Relaxed structures from a DFT study of the aqueous cleavage of the Si-H bond of Si(GeH3)(SiH3)2-H (a cluster model of SiGe) by HF2⁻; 3 further explicit waters

They can include metastable forms and fragments. Learned potentials proposed many of the starting structures.

The reactants' complex (2 F, 1 Ge, 17 H, 3 O and 3 Si atoms, charge -1, singlet), relaxed in B3LYP-D4 in a continuum of water:
26
pbc="F F F"
Si 3.346 -0.732 0.065
Si 1.189 0.16 0.272
Si 1.199 2.418 -0.356
Ge 0.471 -0.025 2.548
H 0.259 -0.608 -0.593
F -1.757 1.424 -2.062
F -1.112 -0.402 -3.273
O -2.634 0.845 0.36
O -2.389 -1.867 0.679
O -1.544 -2.708 -1.869
H 3.372 -2.164 0.467
H 4.286 0.016 0.942
H 3.839 -0.634 -1.336
H 1.413 2.578 -1.819
H -0.068 3.093 0.024
H 2.314 3.106 0.351
H -0.724 0.909 2.834
H 0.036 -1.472 2.87
H 1.616 0.359 3.509
H -1.422 0.498 -2.679
H -2.273 1.091 -0.53
H -2.078 1.312 1.002
H -2.449 -0.882 0.601
H -1.689 -2.023 1.331
H -1.38 -1.877 -2.365
H -1.822 -2.415 -0.973

The products' complex (2 F, 1 Ge, 17 H, 3 O and 3 Si atoms, charge -1, singlet), relaxed in B3LYP-D4 in a continuum of water:
26
pbc="F F F"
Si -2.668 1.353 0.669
Si -0.374 1.433 0.181
Si 0.311 2.081 -1.965
Ge 1.111 0.146 1.552
H 3.128 2.828 0.031
F -0.762 -0.293 -0.744
F -0.051 2.953 0.968
O -1.62 -2.543 0.407
O 1.063 -1.969 -1.916
O 0.884 -3.684 0.364
H -3.153 2.528 1.448
H -3.479 1.288 -0.58
H -3 0.135 1.461
H -0.814 1.953 -2.935
H 1.412 1.213 -2.465
H 0.792 3.49 -2.037
H 0.362 -0.978 2.308
H 1.831 1 2.626
H 2.215 -0.551 0.723
H -1.957 -2.316 1.287
H 3.191 2.092 -0.154
H 1.412 -3.229 1.038
H 1.115 -2.628 -1.192
H 0.437 -1.303 -1.563
H -0.029 -3.322 0.48
H -1.356 -1.679 0.008

An intermediate (2 F, 1 Ge, 17 H, 3 O and 3 Si atoms, charge -1, singlet), relaxed in B3LYP-D4 in a continuum of water:
26
pbc="F F F"
Si 2.509 -1.622 -0.34
Si 0.962 -0.121 -1.248
Si -1.314 -0.597 -0.984
Ge 1.02 -1.305 -3.477
H 1.403 1.15 -1.88
F 0.959 0.926 0.43
F -3.96 0.789 2.795
O -0.764 2.934 0.768
O -1.711 1.667 2.995
O 0.214 -0.242 2.702
H 3.731 -1.695 -1.191
H 1.905 -2.984 -0.333
H 2.958 -1.326 1.05
H -1.891 -0.274 0.35
H -2.113 0.148 -1.999
H -1.545 -2.048 -1.232
H 2.348 -1.091 -4.276
H 0.857 -2.86 -3.481
H -0.073 -0.844 -4.498
H -3.012 1.149 2.864
H -0.106 2.225 0.564
H -1.38 2.93 0.02
H -1.465 2.199 2.195
H -1.044 0.932 2.997
H 0.943 -0.194 3.338
H 0.569 0.156 1.869
